Hexagonal Y3CuZn2Al3 from first principles

Y3CuZn2Al3 was derived from Y3CuGa2Al3 (P-62m; itself a constructed crystal) by replacing Ga by Zn.

We optimised the atoms and lattice with plane-wave r2SCAN in our DFT code, keeping the symmetry. For comparison we relaxed it with the hybrid HSE06 (our DFT code) and PBEsol (our DFT code).

Computing times, on virtual CPUs of a shared AMD EPYC server
Method | k-points | One run
r2SCAN (our DFT code) | 5×5×7 | 52 s on 1 CPU
PBEsol (our DFT code) | 5×5×7 | 24 s on 1 CPU
MS0 (VASP) | 5×5×7 | not given
SCAN (GPAW) | 5×5×7 | not given
HSE06 (our DFT code) | 5×5×7 | 94 s on 4 CPUs
One run is the wall time to compute the 9-atom cell from scratch, at fixed geometry with those k-points, plus any analysis of its bands, orbitals and charges, which differs between methods.

The resistivity is only the part that phonons cause in a perfect, ordered crystal, by the Boltzmann equation with harmonic phonons and no thermal expansion. In tests, half of 74 compounds measured 1.1 to 2 times r2SCAN's value, or 1.2 to 2.1 times PBEsol's, in part from their defects. A quarter measured more, carbides often several times as much, and a few about a third less than was computed. The mean over directions is the inverse of the mean conductivity, and is near a polycrystal's value. HSE06 tends to make a metal's bands too wide and its moments too large, so a GGA is often nearer to measurement. The density of states is a broadened average over interpolated bands, and can be 20% or more from the value at the Fermi level itself.

Hexagonal, P-62m (No. 189), with a = 6.976 Å, c = 4.208 Å
Al 3g (0, 0.7668, 1/2)
Cu 1a (0, 0, 0)
Zn 2d (1/3, 2/3, 1/2)
Y 3f (0, 0.4118, 0)

Formation energy (eV/atom): r2SCAN gives −0.543, HSE06 gives −0.533, PBEsol gives −0.503
Volume per atom (Å³): r2SCAN gives 19.70, HSE06 gives 20.00, PBEsol gives 19.20
Resistivity from phonons at 300 K (mean over directions), in μΩ cm: r2SCAN gives 65.2, PBEsol gives 60.1
Bulk modulus (GPa): PBEsol gives 84
Density of states at E_F (states/eV per atom): r2SCAN gives 0.49, HSE06 gives 0.39, PBEsol gives 0.54
Shear modulus (GPa): PBEsol gives 50

It has no band gap in r2SCAN. It has none in HSE06 either.

At 0 K, r2SCAN finds no imaginary vibration in a supercell of 108 atoms.